Relaxed structures from a DFT study of Mg on Si's site next to interstitial H in SiC (P63mc); 4H polytype

They can include metastable forms, forms that only their symmetry keeps from distorting, and reference structures, such as a clean host or a free molecule. Many lattices were held, and may come from another functional. Learned potentials proposed many of the starting structures, and made any amorphous part.

A supercell with the defect (80 C, 1 H, 1 Mg and 79 Si atoms, net moment 1 μB), relaxed in r2SCAN:
161
Lattice="-6.1558 10.6622 0 7.6948 -2.6655 -10.0772 -12.3116 -5.3311 0" pbc="T T T"
Si -7.678 -2.667 -10.071
Si -1.534 -2.648 -10.074
Si -3.078 -0.006 -10.074
Si -4.592 2.666 -10.075
Si -1.544 2.651 -10.072
Si -0.025 5.306 -10.072
H -11.243 2.931 -8.967
C -6.153 -5.329 -8.183
C -3.079 -5.33 -8.185
C -7.693 -2.66 -8.187
C -4.618 -2.666 -8.19
C -1.539 -2.659 -8.185
C 1.533 -2.664 -8.187
C 4.613 -2.667 -8.187
C -9.235 0.004 -8.195
C -6.156 0.003 -8.191
C -3.077 -0.001 -8.185
C 0.001 0.003 -8.188
C 3.08 0 -8.188
C -7.692 2.672 -8.198
C -4.612 2.665 -8.186
C -1.539 2.662 -8.184
C 1.54 2.668 -8.188
C -6.156 5.332 -8.19
C -3.079 5.331 -8.191
C -0.005 5.336 -8.183
C -10.817 2.688 -8.004
Si -6.158 -3.551 -7.555
Si -3.078 -3.552 -7.561
Si -0.003 -3.554 -7.56
Si -7.693 -0.884 -7.556
Si -4.619 -0.889 -7.561
Si -1.537 -0.885 -7.553
Si 1.537 -0.886 -7.557
Si 4.62 -0.89 -7.557
Si -9.225 1.782 -7.575
Si -6.156 1.78 -7.56
Si -3.08 1.775 -7.554
Si 0.001 1.775 -7.554
Si 3.08 1.778 -7.56
Si -7.696 4.446 -7.559
Si -4.619 4.443 -7.559
Si -1.545 4.439 -7.557
Si 1.536 4.447 -7.561
Si -3.083 7.109 -7.563
Si -4.616 -6.172 -7.489
Si -0.045 7.09 -7.487
C -7.687 -6.224 -5.665
C -9.233 -3.553 -5.668
C -6.161 -3.55 -5.66
C -3.084 -3.553 -5.668
C -10.776 -0.881 -5.67
C -7.7 -0.884 -5.664
C -4.624 -0.89 -5.669
C -1.536 -0.885 -5.656
C 1.539 -0.887 -5.66
C -9.241 1.785 -5.674
C -6.159 1.779 -5.664
C -3.08 1.775 -5.663
C 0.002 1.775 -5.656
C -7.697 4.446 -5.661
C -4.618 4.442 -5.663
C -1.54 4.442 -5.666
C -6.158 7.108 -5.667
C -3.077 7.105 -5.67
C -12.33 1.766 -5.618
C -10.772 4.464 -5.619
Si -9.222 -5.334 -5.051
Si -1.547 -2.669 -5.055
Si -4.611 7.992 -5.057
Si -6.159 -5.322 -5.023
Si -10.77 -2.657 -5.049
Si -7.698 -2.662 -5.037
Si -4.621 -2.665 -5.04
Si -9.238 0.007 -5.042
Si -6.159 0.002 -5.04
Si -3.086 -0.004 -5.047
Si 0.004 0 -5.018
Si -10.778 2.67 -5.029
Si -7.698 2.669 -5.041
Si -4.618 2.665 -5.038
Si -1.54 2.666 -5.045
Si -9.228 5.34 -5.024
Si -6.156 5.332 -5.041
Si -3.077 5.329 -5.042
Si -0.005 5.322 -5.023
Si -1.547 7.996 -5.024
C -9.207 -5.34 -3.177
C -4.62 -2.669 -3.151
C -10.766 -2.646 -3.175
C -9.234 0.007 -3.154
C -6.162 -0.001 -3.153
C -3.096 -0.01 -3.17
C -7.695 2.667 -3.152
C -1.538 2.674 -3.167
C -3.072 5.327 -3.155
C -7.714 7.98 -3.176
C -4.596 7.981 -3.178
C -7.696 -2.665 -3.148
C -12.311 -0.008 -3.141
C 0.009 -0.002 -3.095
C -13.849 2.663 -3.142
C -10.771 2.663 -3.144
C -4.616 2.663 -3.148
C -12.306 5.331 -3.142
C -9.23 5.328 -3.141
C -6.154 5.33 -3.15
Si -6.155 8.812 -2.569
Si -10.695 -4.407 -2.536
Si -7.681 -4.443 -2.512
Si -12.308 -1.785 -2.518
Si -9.229 -1.767 -2.514
Si -6.157 -1.777 -2.519
Si -3.082 -1.779 -2.528
Si -13.848 0.884 -2.516
Si -10.772 0.886 -2.515
Si -7.697 0.891 -2.519
Si -4.626 0.884 -2.516
Si -1.592 0.907 -2.525
Si -15.383 3.555 -2.526
Si -12.308 3.554 -2.514
Si -9.232 3.551 -2.515
Si -6.154 3.552 -2.519
Si -3.075 3.552 -2.517
Si -10.767 6.218 -2.515
Si -7.695 6.21 -2.516
Si -4.608 6.209 -2.526
C -10.54 -4.321 -0.714
C -1.71 0.973 -0.689
C -6.153 8.59 -0.726
C -12.305 -1.783 -0.625
C -6.153 -1.774 -0.624
C -9.214 -1.739 -0.619
C -13.844 0.889 -0.623
C -10.773 0.888 -0.622
C -7.701 0.9 -0.625
C -4.654 0.885 -0.621
C -9.235 3.546 -0.622
C -15.38 3.559 -0.631
C -12.303 3.554 -0.621
C -6.155 3.554 -0.624
C -3.083 3.569 -0.622
C -13.794 6.219 -0.622
C -10.755 6.218 -0.621
C -7.705 6.189 -0.621
C -4.599 6.192 -0.631
C -9.235 8.884 -0.631
Mg 0.075 -0.036 -0.512
Si -10.746 -2.659 -0.009
Si -7.689 -2.663 -0.004
Si -12.307 -0.007 -0.002
Si -6.173 0.002 0
Si -3.099 0.011 -0.009
Si -16.897 2.644 0.001
Si -13.843 2.668 -0.003
Si -7.693 2.668 0.001
Si -4.617 2.663 -0.001
Si -1.538 2.663 -0.003
Si -6.153 5.328 0
Si -15.349 5.356 -0.017
Si -10.774 7.997 -0.003

A supercell with the defect (48 C, 1 H, 1 Mg and 47 Si atoms, net moment 1 μB), relaxed in r2SCAN:
97
Lattice="9.2337 5.3311 0 -9.2337 5.3311 0 0 5.3311 10.0772" pbc="T T T"
Si 1.546 2.684 0
Si -3.074 5.33 0.007
Si 3.082 5.331 0.006
Si -1.554 7.982 0.004
H -0.494 10.945 1.108
C -1.541 2.669 1.898
C 1.533 2.667 1.897
C -6.156 5.334 1.875
C -3.081 5.332 1.896
C -0.002 5.332 1.89
C 3.074 5.331 1.895
C 6.152 5.33 1.893
C -4.619 7.997 1.885
C -1.544 8 1.899
C 1.536 7.994 1.882
C 4.615 7.996 1.885
C -0.047 10.687 2.063
Si -4.62 4.439 2.516
Si -1.541 4.446 2.525
Si 1.536 4.447 2.525
Si 4.615 4.442 2.517
Si -6.155 7.109 2.514
Si -3.083 7.105 2.523
Si -0.004 7.106 2.523
Si 3.079 7.11 2.518
Si 6.154 7.107 2.521
Si 1.542 9.774 2.493
Si -0.006 1.822 2.587
Si -1.583 9.756 2.587
C -1.539 4.446 4.424
C 1.538 4.445 4.421
C -6.151 7.106 4.405
C -3.079 7.105 4.415
C -0.002 7.106 4.421
C 3.077 7.11 4.408
C 6.152 7.104 4.414
C -4.614 9.768 4.408
C 1.532 9.783 4.392
C 4.612 9.769 4.406
C -1.556 9.765 4.453
C 0.001 12.46 4.455
Si -3.086 5.329 5.034
Si 3.086 5.329 5.024
Si -7.68 7.999 5.04
Si -4.614 7.995 5.038
Si 1.537 8.008 5.02
Si 4.614 7.996 5.037
Si 7.682 8.001 5.042
Si -0.005 10.667 5.044
Si 3.076 10.662 5.028
Si 0 5.331 5.062
Si -1.544 7.992 5.05
Si -3.087 10.661 5.05
C -4.609 7.992 6.927
C -1.538 8.003 6.92
C 1.542 8.017 6.898
C 4.616 7.995 6.926
C -6.129 10.653 6.899
C -3.077 10.661 6.929
C 0.003 10.661 6.93
C 3.08 10.659 6.915
C 6.144 10.654 6.911
C -1.558 13.316 6.913
C 1.567 13.312 6.909
C 0.006 5.327 6.982
Si 1.609 6.251 7.522
Si -6.145 8.884 7.549
Si 0.008 14.143 7.524
Si -1.589 6.244 7.569
Si -3.075 8.887 7.564
Si -0.001 8.882 7.556
Si 3.081 8.889 7.554
Si 6.153 8.888 7.557
Si -1.541 11.544 7.561
Si 1.548 11.539 7.556
Si 4.614 11.547 7.559
Si -4.605 11.552 7.559
C -1.691 6.307 9.401
C 1.783 6.351 9.354
C -6.152 8.888 9.444
C 0.01 13.939 9.36
C -3.084 8.908 9.458
C -0.001 8.882 9.451
C 3.092 8.902 9.45
C 6.158 8.891 9.451
C -1.542 11.53 9.455
C 1.556 11.512 9.45
C 4.592 11.548 9.454
C -4.571 11.558 9.451
Mg 0.072 5.294 9.576
Si -4.614 7.996 10.071
Si -1.556 7.993 10.068
Si 4.624 7.999 10.07
Si -6.112 10.675 10.062
Si 0.003 10.656 10.074
Si 6.149 10.681 10.066
Si 1.558 13.291 10.068

A supercell with the defect (48 C, 1 H, 1 Mg and 47 Si atoms, net moment 1 μB), relaxed in HSE06:
97
Lattice="9.2337 5.3311 0 -9.2337 5.3311 0 0 5.3311 10.0772" pbc="T T T"
Si -3.071 5.332 0.006
Si 3.086 5.333 0.004
Si -1.576 7.976 0.015
Si 1.581 7.958 0.001
H -0.508 10.948 1.117
C -1.539 2.668 1.897
C 1.535 2.666 1.895
C -6.155 5.336 1.874
C -3.079 5.332 1.896
C -0.001 5.332 1.89
C 3.074 5.333 1.895
C 6.151 5.33 1.894
C -4.619 7.998 1.885
C -1.545 8 1.903
C 1.537 7.997 1.885
C 4.617 7.997 1.885
C -0.051 10.683 2.065
Si -4.62 4.441 2.514
Si -1.54 4.445 2.524
Si 1.538 4.445 2.523
Si 4.614 4.442 2.518
Si -6.156 7.109 2.513
Si -3.086 7.104 2.526
Si -0.003 7.104 2.524
Si 3.082 7.11 2.52
Si 6.154 7.107 2.52
Si 1.545 9.778 2.495
Si -0.003 1.822 2.586
Si -1.586 9.757 2.593
C -1.538 4.446 4.422
C 1.538 4.446 4.42
C -6.15 7.106 4.406
C -3.079 7.105 4.416
C -0.002 7.106 4.421
C 3.077 7.11 4.409
C 6.151 7.104 4.413
C -4.615 9.769 4.408
C 1.532 9.783 4.391
C 4.612 9.769 4.405
C -1.557 9.764 4.457
C 0.001 12.46 4.455
Si -3.087 5.328 5.033
Si 3.086 5.33 5.025
Si -7.679 8 5.036
Si -4.615 7.996 5.038
Si 1.538 8.009 5.023
Si 4.614 7.997 5.038
Si 7.68 8.001 5.037
Si -0.005 10.666 5.043
Si 3.076 10.663 5.028
Si 0.001 5.331 5.06
Si -1.544 7.991 5.051
Si -3.089 10.661 5.052
C -4.61 7.994 6.927
C -1.538 8.001 6.921
C 1.542 8.016 6.898
C 4.615 7.995 6.927
C -6.129 10.654 6.899
C -3.078 10.661 6.931
C 0.003 10.661 6.929
C 3.08 10.66 6.916
C 6.142 10.654 6.91
C -1.56 13.316 6.912
C 1.566 13.314 6.91
C 0.007 5.33 6.98
Si 1.612 6.254 7.533
Si -6.144 8.888 7.55
Si 0.005 14.152 7.496
Si -1.59 6.241 7.565
Si -3.075 8.887 7.564
Si 0.001 8.881 7.556
Si 3.079 8.891 7.557
Si 6.149 8.888 7.556
Si -1.541 11.543 7.556
Si 1.547 11.539 7.553
Si 4.613 11.549 7.559
Si -4.606 11.552 7.562
C 0.004 13.903 9.349
C -1.694 6.298 9.4
C 1.77 6.338 9.359
C -6.149 8.893 9.445
C 1.552 11.519 9.448
C -3.078 8.908 9.458
C 0.003 8.88 9.451
C 3.091 8.912 9.453
C 6.154 8.893 9.451
C -1.535 11.532 9.453
C -4.567 11.558 9.454
C 4.591 11.555 9.455
Mg 0.075 5.29 9.585
Si -4.609 7.999 10.069
Si -1.549 7.992 10.067
Si 1.558 8.005 10.068
Si 4.618 8 10.069
Si -6.114 10.685 10.055
Si 0.006 10.652 10.074
Si 6.143 10.682 10.066

A supercell with the defect (48 C, 1 H, 1 Mg and 47 Si atoms, net moment 1 μB), relaxed in PBEsol:
97
Lattice="9.2337 5.3311 0 -9.2337 5.3311 0 0 5.3311 10.0772" pbc="T T T"
Si 1.547 2.687 -0.001
Si -3.071 5.328 0.007
Si 3.085 5.33 0.006
Si -1.553 7.981 0.002
H 8.625 5.679 1.124
C -1.541 2.67 1.898
C 1.534 2.668 1.896
C -6.158 5.335 1.872
C -3.082 5.331 1.896
C -0.002 5.332 1.889
C 3.074 5.332 1.895
C 6.152 5.329 1.893
C -4.618 7.996 1.884
C -1.544 7.998 1.899
C 1.534 7.994 1.879
C 4.616 7.995 1.884
C -0.061 10.694 2.039
Si -4.621 4.439 2.515
Si -1.541 4.447 2.525
Si 1.537 4.448 2.525
Si 4.614 4.441 2.517
Si -6.155 7.11 2.513
Si -3.083 7.105 2.523
Si -0.004 7.105 2.521
Si 3.078 7.111 2.517
Si 6.154 7.106 2.521
Si 1.533 9.779 2.479
Si -0.004 1.826 2.589
Si -1.585 9.752 2.59
C -1.538 4.446 4.422
C 1.539 4.445 4.418
C -6.15 7.106 4.403
C -3.078 7.104 4.415
C -0.002 7.105 4.418
C 3.077 7.11 4.407
C 6.152 7.103 4.413
C -4.614 9.768 4.407
C 1.529 9.785 4.381
C 4.613 9.769 4.406
C -1.555 9.763 4.456
C 0.002 12.46 4.456
Si -3.084 5.328 5.035
Si 3.086 5.33 5.022
Si -7.678 8 5.039
Si -4.613 7.994 5.038
Si 1.536 8.009 5.015
Si 4.615 7.996 5.037
Si 7.682 8.002 5.041
Si -0.005 10.667 5.041
Si 3.075 10.662 5.025
Si 0.001 5.33 5.061
Si -1.543 7.989 5.052
Si -3.087 10.661 5.051
C -4.608 7.991 6.926
C -1.536 7.998 6.924
C 1.541 8.018 6.894
C 4.617 7.994 6.925
C -6.129 10.651 6.897
C -3.076 10.659 6.93
C 0.004 10.661 6.928
C 3.081 10.657 6.913
C 6.149 10.653 6.913
C -1.558 13.317 6.913
C 1.568 13.313 6.909
C 0.008 5.325 6.974
Si 1.604 6.248 7.519
Si -6.144 8.883 7.549
Si 0.009 14.149 7.526
Si -1.574 6.236 7.575
Si -3.073 8.884 7.564
Si 0.001 8.883 7.555
Si 3.081 8.887 7.553
Si 6.154 8.887 7.558
Si -1.539 11.546 7.561
Si 1.549 11.54 7.555
Si 4.617 11.545 7.558
Si -4.605 11.551 7.559
C 1.791 6.357 9.349
C -1.67 6.296 9.414
C -6.151 8.887 9.444
C 0 8.884 9.45
C 3.094 8.902 9.449
C 1.56 11.509 9.448
C -4.567 11.557 9.45
C 0.01 13.936 9.358
C -3.082 8.904 9.457
C 6.158 8.89 9.451
C -1.542 11.528 9.454
C 4.598 11.547 9.453
Mg 0.103 5.278 9.659
Si -4.612 7.995 10.07
Si -1.552 7.994 10.069
Si 4.624 7.998 10.07
Si -6.107 10.675 10.059
Si 0.004 10.658 10.073
Si 6.151 10.677 10.067
Si 1.558 13.287 10.065

A supercell with the defect (48 C, 1 H, 1 Mg and 47 Si atoms, net moment 1 μB), relaxed in RPBE:
97
Lattice="9.2337 5.3311 0 -9.2337 5.3311 0 0 5.3311 10.0772" pbc="T T T"
Si 1.546 2.688 0
Si -3.071 5.328 0.007
Si 3.084 5.331 0.006
Si -1.554 7.981 0.003
H 8.665 5.656 1.12
C -1.541 2.67 1.898
C 1.533 2.667 1.896
C -6.157 5.335 1.873
C -3.081 5.331 1.896
C -0.002 5.332 1.889
C 3.074 5.331 1.895
C 6.152 5.329 1.893
C -4.618 7.996 1.884
C -1.544 7.999 1.899
C 1.535 7.994 1.88
C 4.616 7.995 1.884
C -0.056 10.692 2.046
Si -4.621 4.439 2.516
Si -1.541 4.447 2.526
Si 1.536 4.447 2.525
Si 4.615 4.441 2.517
Si -6.155 7.11 2.513
Si -3.083 7.105 2.523
Si -0.004 7.105 2.522
Si 3.078 7.111 2.517
Si 6.154 7.106 2.521
Si 1.536 9.777 2.482
Si -0.005 1.826 2.59
Si -1.585 9.753 2.59
C -1.538 4.446 4.422
C 1.538 4.445 4.419
C -6.15 7.106 4.403
C -3.079 7.104 4.414
C -0.002 7.105 4.418
C 3.077 7.11 4.407
C 6.152 7.103 4.413
C -4.614 9.768 4.407
C 1.53 9.785 4.383
C 4.612 9.769 4.405
C -1.555 9.764 4.456
C 0.001 12.46 4.457
Si -3.085 5.328 5.034
Si 3.086 5.33 5.022
Si -7.679 8 5.039
Si -4.614 7.994 5.038
Si 1.536 8.009 5.016
Si 4.614 7.996 5.036
Si 7.681 8.002 5.041
Si -0.005 10.667 5.042
Si 3.075 10.662 5.025
Si 0.001 5.33 5.061
Si -1.543 7.99 5.051
Si -3.088 10.661 5.051
C -4.608 7.991 6.927
C -1.536 7.999 6.923
C 1.541 8.018 6.895
C 4.616 7.994 6.925
C -6.129 10.651 6.897
C -3.077 10.66 6.93
C 0.003 10.661 6.929
C 3.081 10.658 6.913
C 6.147 10.653 6.912
C -1.559 13.317 6.913
C 1.568 13.313 6.909
C 0.007 5.326 6.977
Si 1.605 6.249 7.519
Si -6.145 8.883 7.549
Si 0.009 14.147 7.525
Si -1.579 6.238 7.573
Si -3.073 8.885 7.564
Si 0 8.883 7.556
Si 3.081 8.888 7.554
Si 6.153 8.887 7.558
Si -1.539 11.545 7.561
Si 1.549 11.54 7.556
Si 4.616 11.546 7.558
Si -4.605 11.551 7.559
C -1.675 6.298 9.41
C 1.79 6.356 9.351
C -6.152 8.887 9.444
C 3.094 8.902 9.449
C 1.559 11.509 9.449
C -4.568 11.557 9.45
C 0.01 13.936 9.359
C -3.083 8.905 9.457
C -0.001 8.883 9.45
C 6.158 8.891 9.451
C -1.542 11.529 9.455
C 4.596 11.547 9.453
Mg 0.096 5.282 9.635
Si -4.613 7.996 10.07
Si -1.554 7.993 10.069
Si 4.624 7.998 10.07
Si -6.108 10.674 10.06
Si 0.004 10.657 10.073
Si 6.151 10.678 10.067
Si 1.558 13.287 10.066
